Relaxed structures: Pnma YScO3(100) on F-43m ZnS(100)

2 cells of YScO3(100) on 6 of ZnS(100), with [001] along [001]; the film is strained by +2.1% and −0.9% in the plane and −0.3% along its normal. The learned potential PET-MAD placed the film on the substrate, for up to three pairs of terminations. DFT then relaxed up to 6 Å on each side of the interface, with the rest of the substrate held and the rest of the film rigid, and the same atoms of each slab alone.

The interface (84 O, 42 S, 28 Sc, 28 Y and 42 Zn atoms), relaxed in r2SCAN+rVV10:
224
Lattice="3.7975 3.7975 0 -11.3925 11.3925 0 0 0 51.2" pbc="T T F"
Zn 1.893 1.901 6.896
Zn -1.904 5.698 6.896
Zn -5.702 9.496 6.896
S -0.214 1.901 7.097
S -4.012 5.699 7.097
S 0.205 5.699 7.092
S -7.809 9.496 7.097
S -3.593 9.496 7.092
S -7.39 13.294 7.092
Zn -0.002 0.001 8.483
Zn -3.799 3.799 8.483
Zn -0.002 3.801 8.483
Zn -7.597 7.596 8.483
Zn -3.8 7.598 8.483
Zn -7.597 11.396 8.483
S -1.901 3.815 9.835
S 1.896 3.783 9.833
S -5.698 7.613 9.835
S -1.901 7.58 9.833
S -9.496 11.41 9.835
S -5.699 11.378 9.833
Zn -1.898 1.899 11.173
Zn 1.899 1.901 11.195
Zn -5.696 5.696 11.173
Zn -1.898 5.698 11.195
Zn -9.493 9.494 11.173
Zn -5.696 9.496 11.195
S 0 1.899 12.517
S -3.797 5.696 12.517
S 0 5.696 12.517
S -7.595 9.494 12.517
S -3.797 9.494 12.517
S -7.595 13.291 12.517
Zn 0 0 13.86
Zn -3.797 3.797 13.86
Zn 0 3.797 13.86
Zn -7.595 7.595 13.86
Zn -3.797 7.595 13.86
Zn -7.595 11.393 13.86
S -1.899 3.798 15.202
S 1.899 3.797 15.202
S -5.696 7.595 15.202
S -1.899 7.595 15.202
S -9.494 11.393 15.202
S -5.696 11.393 15.202
Zn -1.899 1.899 16.545
Zn 1.899 1.899 16.545
Zn -5.696 5.696 16.545
Zn -1.899 5.696 16.545
Zn -9.494 9.494 16.545
Zn -5.696 9.494 16.545
S 0 1.899 17.887
S -3.797 5.696 17.887
S 0 5.696 17.887
S -7.595 9.494 17.887
S -3.797 9.494 17.887
S -7.595 13.291 17.887
Zn -3.792 3.795 19.243
Zn -3.777 7.595 19.185
Zn -7.635 11.397 19.206
Zn -3.838 11.388 19.205
Zn 0.004 0.004 19.262
Zn 0.049 3.797 19.254
S -5.691 7.534 20.466
S -5.744 11.392 20.515
S -1.875 3.834 20.572
S -1.929 7.595 20.56
S -9.475 11.413 20.616
S 1.93 3.764 20.656
Zn -5.722 9.409 21.748
Zn -1.832 1.932 21.917
Zn -1.952 5.72 21.936
Zn -9.41 9.498 21.89
Zn -1.949 9.502 21.884
Zn -9.402 13.251 22.086
S -3.899 9.763 23.132
S -0.013 6.059 23.217
S -7.576 9.121 23.22
S 0.03 1.813 23.319
S -3.908 5.56 23.36
S -7.376 13.19 23.438
Zn -3.915 7.707 23.804
Zn -6.717 11.059 23.778
Zn -0.057 3.937 23.887
O -6.146 10.648 25.608
O -0.451 4.518 25.701
O -3.54 7.861 25.712
O 2.07 2.243 25.774
Y -1.482 6.716 26.152
O -6.587 7.418 26.217
O -1.018 1.637 26.348
Y -7.323 12.637 26.282
Sc 0.857 0.857 26.434
Sc -7.519 9.272 26.424
Sc -1.853 3.433 26.627
Sc -4.795 6.465 26.568
O -8.743 11.03 26.618
Y -4.348 9.781 26.667
O -2.949 5.309 26.753
Y 1.349 3.929 26.911
O 0.24 6.514 27.574
O -1.7 8.564 27.561
O -5.342 12.344 27.585
O -7.438 14.39 27.657
O -6.502 9.575 28.142
O 1.232 1.737 28.267
O -0.923 3.827 28.326
O -4.474 7.34 28.309
O -3.837 10.165 28.905
Y -9.211 10.552 28.89
Y -3.502 4.852 28.963
O 1.82 4.463 29.073
Sc -0.076 5.422 29.343
Sc -2.903 8.268 29.276
Sc -5.729 11.135 29.273
Sc -8.599 13.966 29.339
O -7.65 12.051 29.539
O -1.98 6.352 29.606
Y -0.439 2.15 29.7
Y -6.162 7.894 29.669
O -5.17 5.222 30.438
O -8.77 8.881 30.409
O -3.126 3.188 30.45
O -10.833 10.908 30.458
O 1.665 2.231 31.043
O -0.395 4.291 31.042
O -4.032 7.927 31.043
O -6.091 9.987 31.042
O -1.036 1.601 31.83
Y -1.412 6.926 31.79
O -6.732 7.297 31.83
Y -7.108 12.622 31.79
Sc -1.969 3.517 32.152
Sc -4.816 6.362 32.152
Sc -7.665 9.213 32.152
Sc -10.513 12.059 32.152
Y 1.274 3.901 32.512
O -2.902 5.427 32.473
Y -4.423 9.597 32.512
O -8.598 11.124 32.473
O 0.257 6.539 33.263
O -1.802 8.595 33.261
O -5.439 12.235 33.263
O -7.498 14.291 33.261
O 1.205 1.791 33.889
O -0.854 3.849 33.892
O -4.491 7.487 33.889
O -6.55 9.546 33.892
Y -3.475 4.848 34.64
Y -9.171 10.545 34.64
O 1.844 4.477 34.679
O -3.852 10.173 34.679
Sc -0.069 5.413 34.999
Sc -2.918 8.259 34.999
Sc -5.765 11.109 34.999
Sc -8.614 13.956 34.999
O -1.985 6.348 35.321
O -7.682 12.044 35.321
Y -0.463 2.18 35.361
Y -6.159 7.876 35.361
O -3.082 3.181 36.109
O -5.141 5.235 36.112
O -8.778 8.877 36.109
O -10.838 10.931 36.112
O 1.665 2.231 36.739
O -0.395 4.291 36.738
O -4.032 7.927 36.739
O -6.091 9.987 36.738
O -1.036 1.601 37.526
Y -1.412 6.926 37.486
O -6.732 7.297 37.526
Y -7.108 12.622 37.486
Sc -1.969 3.517 37.849
Sc -4.816 6.362 37.849
Sc -7.665 9.213 37.849
Sc -10.513 12.059 37.849
Y 1.274 3.901 38.208
O -2.902 5.427 38.169
Y -4.423 9.597 38.208
O -8.598 11.124 38.169
O 0.257 6.539 38.959
O -1.802 8.595 38.957
O -5.439 12.235 38.959
O -7.498 14.291 38.957
O 1.216 1.812 39.539
O -0.825 3.85 39.54
O -4.481 7.508 39.539
O -6.521 9.547 39.54
Y -3.488 4.843 40.311
Y -9.185 10.539 40.311
O 1.826 4.463 40.459
O -3.871 10.16 40.459
Sc -0.111 5.402 40.693
Sc -2.93 8.218 40.696
Sc -5.807 11.099 40.693
Sc -8.626 13.914 40.696
Y -0.43 2.206 41.057
O -1.995 6.337 41.055
Y -6.126 7.902 41.057
O -7.691 12.034 41.055
O -3.066 3.176 41.739
O -5.156 5.266 41.737
O -8.762 8.872 41.739
O -10.853 10.963 41.737
O 1.571 2.171 42.358
O -0.464 4.208 42.36
O -4.125 7.867 42.358
O -6.161 9.905 42.36
O -0.896 1.74 43.323
Y -1.517 6.813 43.317
O -6.593 7.437 43.323
Y -7.213 12.509 43.317
Sc -2.166 3.48 43.471
Sc -4.852 6.165 43.471
Sc -7.863 9.176 43.471
Sc -10.549 11.861 43.471
Y 1.412 4.048 43.642
Y -4.284 9.744 43.642
O -3.006 5.326 43.839
O -8.702 11.023 43.839
O 0.335 6.006 44.317
O -2.326 8.665 44.315
O -5.362 11.702 44.317
O -8.022 14.361 44.315

The strained slab of Pnma YScO3(100) alone (84 O, 28 Sc and 28 Y atoms), relaxed in r2SCAN+rVV10:
140
Lattice="3.7975 3.7975 0 -11.3925 11.3925 0 0 0 32" pbc="T T F"
O -0.482 4.803 6.689
O -3.522 7.844 6.689
O -6.178 10.499 6.689
O -9.219 13.54 6.689
O -0.944 1.685 7.157
O -6.641 7.381 7.157
Y -1.559 6.767 7.354
Y -7.255 12.463 7.354
Sc -1.779 3.532 7.531
Sc -4.793 6.547 7.53
Sc -7.475 9.229 7.531
Sc -10.49 12.243 7.53
Y 1.366 3.996 7.688
O -3.053 5.273 7.664
Y -4.33 9.692 7.688
O -8.749 10.969 7.665
O 0.325 6.608 8.633
O -1.718 8.652 8.632
O -5.371 12.304 8.633
O -7.415 14.348 8.632
O 1.215 1.756 9.261
O -0.875 3.845 9.263
O -4.482 7.453 9.261
O -6.571 9.541 9.263
O 1.854 4.484 9.944
Y -3.509 4.817 9.938
O -3.842 10.18 9.944
Y -9.205 10.514 9.938
Sc -0.03 5.417 10.304
Sc -2.91 8.296 10.301
Sc -5.726 11.113 10.304
Sc -8.606 13.993 10.301
O -1.969 6.358 10.522
O -7.665 12.054 10.522
Y -0.451 2.179 10.695
Y -6.147 7.875 10.695
O -3.114 3.175 11.453
O -5.154 5.216 11.451
O -8.81 8.871 11.453
O -10.851 10.912 11.451
O 1.663 2.225 12.043
O -0.397 4.285 12.042
O -4.034 7.922 12.043
O -6.093 9.982 12.042
O -1.038 1.596 12.83
Y -1.414 6.921 12.79
O -6.734 7.292 12.83
Y -7.11 12.617 12.79
Sc -1.971 3.511 13.153
Sc -4.819 6.357 13.153
Sc -7.667 9.208 13.153
Sc -10.515 12.053 13.153
Y 1.272 3.896 13.512
O -2.904 5.422 13.473
Y -4.425 9.592 13.512
O -8.6 11.118 13.473
O 0.255 6.534 14.263
O -1.804 8.59 14.261
O -5.441 12.23 14.263
O -7.5 14.286 14.261
O 1.203 1.785 14.89
O -0.856 3.844 14.892
O -4.493 7.482 14.89
O -6.552 9.54 14.892
Y -3.477 4.843 15.64
Y -9.173 10.54 15.64
O 1.842 4.471 15.679
O -3.854 10.168 15.679
Sc -0.071 5.408 15.999
Sc -2.92 8.254 15.999
Sc -5.767 11.104 15.999
Sc -8.616 13.95 15.999
O -1.987 6.342 16.321
O -7.684 12.039 16.321
Y -0.465 2.175 16.361
Y -6.161 7.871 16.361
O -3.084 3.175 17.109
O -5.143 5.23 17.113
O -8.78 8.872 17.109
O -10.84 10.926 17.113
O 1.663 2.225 17.739
O -0.397 4.285 17.738
O -4.034 7.922 17.739
O -6.093 9.982 17.738
O -1.038 1.596 18.526
Y -1.414 6.921 18.486
O -6.734 7.292 18.526
Y -7.11 12.617 18.486
Sc -1.971 3.511 18.849
Sc -4.819 6.357 18.849
Sc -7.667 9.208 18.849
Sc -10.515 12.053 18.849
Y 1.272 3.896 19.208
O -2.904 5.422 19.169
Y -4.425 9.592 19.208
O -8.6 11.118 19.169
O 0.255 6.534 19.959
O -1.804 8.59 19.957
O -5.441 12.23 19.959
O -7.5 14.286 19.957
O 1.214 1.806 20.54
O -0.827 3.845 20.541
O -4.483 7.503 20.54
O -6.523 9.541 20.541
Y -3.49 4.838 21.312
Y -9.187 10.534 21.312
O 1.824 4.458 21.459
O -3.873 10.154 21.459
Sc -0.113 5.397 21.694
Sc -2.932 8.213 21.696
Sc -5.809 11.093 21.694
Sc -8.628 13.909 21.696
Y -0.432 2.201 22.058
O -1.997 6.332 22.055
Y -6.128 7.897 22.058
O -7.693 12.028 22.055
O -3.068 3.17 22.739
O -5.158 5.261 22.737
O -8.764 8.867 22.739
O -10.855 10.957 22.737
O 1.569 2.165 23.359
O -0.466 4.203 23.361
O -4.127 7.862 23.359
O -6.163 9.899 23.361
O -0.898 1.735 24.323
Y -1.519 6.808 24.317
O -6.594 7.431 24.323
Y -7.215 12.504 24.317
Sc -2.168 3.474 24.472
Sc -4.854 6.16 24.471
Sc -7.865 9.171 24.472
Sc -10.551 11.856 24.471
Y 1.41 4.042 24.642
Y -4.286 9.739 24.642
O -3.008 5.321 24.839
O -8.704 11.017 24.839
O 0.333 6 25.317
O -2.328 8.659 25.316
O -5.364 11.697 25.317
O -8.024 14.356 25.316

The interface (84 O, 42 S, 28 Sc, 28 Y and 42 Zn atoms), relaxed in r2SCAN+rVV10:
224
Lattice="3.7975 3.7975 0 -11.3925 11.3925 0 0 0 51.84" pbc="T T F"
S -0.004 1.899 6.561
S -3.802 5.696 6.561
S -7.599 9.494 6.561
Zn -0.004 0.452 8.17
Zn -0.002 3.349 8.169
Zn -3.801 4.25 8.17
Zn -3.8 7.146 8.169
Zn -7.599 8.047 8.17
Zn -7.597 10.944 8.169
S -1.901 3.8 9.432
S 1.893 3.801 9.434
S -5.699 7.598 9.432
S -1.905 7.598 9.434
S -9.496 11.395 9.432
S -5.702 11.396 9.434
Zn -1.876 5.699 10.786
Zn 1.87 5.699 10.788
Zn -5.673 9.497 10.786
Zn -1.927 9.497 10.788
Zn -9.471 13.294 10.786
Zn -5.725 13.294 10.788
S -0.003 1.899 12.114
S -3.8 5.696 12.114
S -0.003 5.697 12.143
S -7.598 9.494 12.114
S -3.8 9.494 12.143
S -7.598 13.292 12.143
Zn 0 0 13.469
Zn -3.797 3.797 13.469
Zn 0 3.797 13.469
Zn -7.595 7.595 13.469
Zn -3.797 7.595 13.469
Zn -7.595 11.393 13.469
S -1.899 3.798 14.812
S 1.899 3.797 14.812
S -5.696 7.595 14.812
S -1.899 7.595 14.812
S -9.494 11.393 14.812
S -5.696 11.393 14.812
Zn -1.899 1.899 16.154
Zn 1.899 1.899 16.154
Zn -5.696 5.696 16.154
Zn -1.899 5.696 16.154
Zn -9.494 9.494 16.154
Zn -5.696 9.494 16.154
S 0 1.899 17.497
S -3.797 5.696 17.497
S 0 5.696 17.497
S -7.595 9.494 17.497
S -3.797 9.494 17.497
S -7.595 13.291 17.497
Zn 0 0 18.839
Zn -3.797 3.797 18.839
Zn 0 3.797 18.839
Zn -7.595 7.595 18.839
Zn -3.797 7.595 18.839
Zn -7.595 11.393 18.839
S -9.491 11.408 20.121
S -5.696 11.383 20.148
S 1.881 3.79 20.156
S -1.913 3.884 20.211
S -5.671 7.512 20.209
S -1.891 7.596 20.247
Zn -1.901 1.927 21.438
Zn -5.608 9.469 21.427
Zn -5.781 13.309 21.409
Zn 1.85 1.892 21.484
Zn -5.484 5.647 21.685
Zn -2.046 5.747 21.698
S -7.622 9.504 22.626
S -0.032 1.646 22.767
S 0.019 5.782 22.837
S -3.747 9.393 22.83
S -7.618 13.347 22.821
S -3.77 5.701 23.317
Zn -0.203 3.704 23.59
Zn -7.183 7.567 23.752
Zn -7.977 11.358 23.833
Zn -3.698 7.841 24.649
Zn -7.709 14.848 24.611
Zn 0.17 7.234 24.716
S -1.43 3.42 25.378
S -5.974 8.319 25.396
S -9.481 11.646 25.374
O -2.894 8.575 26.248
O 2.885 3.37 26.37
O -0.453 6.57 26.412
O -5.923 12.167 26.728
O -3.377 5.846 27.154
Y 1.92 5.402 27.341
Y -3.9 11.146 27.3
Sc -1.495 5.075 27.408
Sc 1.613 2.13 27.477
Sc -4.244 7.705 27.534
Sc -7.046 10.779 27.617
O 0.442 3.949 27.747
Y -1.133 8.252 27.743
Y -6.566 14.061 27.736
O -5.217 9.591 27.894
O -8.758 11.778 27.995
O -5.849 6.82 28.45
O -0.015 1.326 28.51
O -2.115 3.423 28.588
O -7.814 9.085 28.626
O -1.063 6.091 29.144
O 2.512 2.609 29.191
O -3.146 8.086 29.184
O -6.613 11.471 29.436
Y -0.064 3.475 29.906
O -4.24 4.965 29.956
Y -5.755 9.213 30.023
O -10.011 10.558 30.011
Sc 3.376 4.024 30.334
Sc 0.494 6.901 30.271
Sc -2.322 9.691 30.304
Sc -5.175 12.557 30.347
Y -8.45 12.155 30.505
O 1.454 4.99 30.55
O -4.183 10.64 30.614
Y -2.73 6.442 30.662
O 0.325 1.814 31.397
O -1.741 3.875 31.394
O -5.323 7.453 31.385
O -7.422 9.469 31.483
O -0.61 6.525 32.024
O -2.669 8.585 32.022
O -6.306 12.222 32.024
O -8.366 14.282 32.022
Y 2.01 5.524 32.77
O -3.311 5.896 32.81
Y -3.686 11.221 32.77
O -9.007 11.592 32.81
Sc 1.453 2.115 33.133
Sc -1.395 4.961 33.133
Sc -4.244 7.811 33.133
Sc -7.091 10.657 33.133
O 0.52 4.026 33.453
Y -1.001 8.196 33.493
O -5.177 9.722 33.453
Y -6.697 13.892 33.493
O -0.119 1.34 34.244
O -2.178 3.396 34.242
O -5.815 7.037 34.244
O -7.875 9.092 34.242
O -1.07 6.085 34.87
O -3.129 8.144 34.872
O -6.766 11.782 34.87
O -8.825 13.84 34.872
Y -0.054 3.447 35.62
Y -5.75 9.143 35.62
O -4.228 4.974 35.659
O -9.924 10.67 35.659
Sc 3.353 4.012 35.98
Sc 0.504 6.858 35.98
Sc -2.343 9.708 35.98
Sc -5.192 12.554 35.98
O 1.436 4.946 36.301
Y -2.738 6.475 36.342
O -4.26 10.643 36.301
Y -8.434 12.171 36.342
O 0.34 1.779 37.089
O -1.72 3.834 37.093
O -5.356 7.476 37.089
O -7.416 9.53 37.093
O -0.61 6.525 37.72
O -2.669 8.585 37.718
O -6.306 12.222 37.72
O -8.366 14.282 37.718
Y 2.01 5.524 38.466
O -3.311 5.896 38.506
Y -3.686 11.221 38.466
O -9.007 11.592 38.506
Sc 1.453 2.115 38.829
Sc -1.395 4.961 38.829
Sc -4.244 7.811 38.829
Sc -7.091 10.657 38.829
O 0.52 4.026 39.15
O -5.177 9.722 39.15
Y -1.001 8.196 39.189
Y -6.697 13.892 39.189
O -0.119 1.34 39.94
O -2.178 3.396 39.938
O -5.815 7.037 39.94
O -7.875 9.092 39.938
O -1.059 6.106 40.52
O -3.099 8.145 40.521
O -6.755 11.803 40.52
O -8.796 13.841 40.521
Y -0.067 3.442 41.292
Y -5.763 9.138 41.292
O -4.247 4.961 41.44
O -9.943 10.657 41.44
Sc 3.31 4.001 41.674
Sc 0.492 6.817 41.677
Sc -2.386 9.697 41.674
Sc -5.205 12.513 41.677
O 1.426 4.936 42.035
Y -2.705 6.501 42.038
O -4.27 10.632 42.035
Y -8.401 12.197 42.038
O 0.355 1.774 42.719
O -1.735 3.865 42.718
O -5.341 7.471 42.719
O -7.431 9.561 42.718
O -0.704 6.465 43.339
O -2.739 8.503 43.341
O -6.4 12.162 43.339
O -8.435 14.199 43.341
Y 1.904 5.412 44.297
O -3.171 6.035 44.304
Y -3.792 11.108 44.297
O -8.867 11.731 44.304
Sc 1.255 2.078 44.452
Sc -1.431 4.764 44.451
Sc -4.441 7.774 44.452
Sc -7.127 10.46 44.451
Y -0.863 8.342 44.622
Y -6.559 14.039 44.622
O 0.415 3.925 44.82
O -5.281 9.621 44.82
O -0.041 0.807 45.297
O -2.702 3.466 45.296
O -5.738 6.503 45.297
O -8.398 9.162 45.296
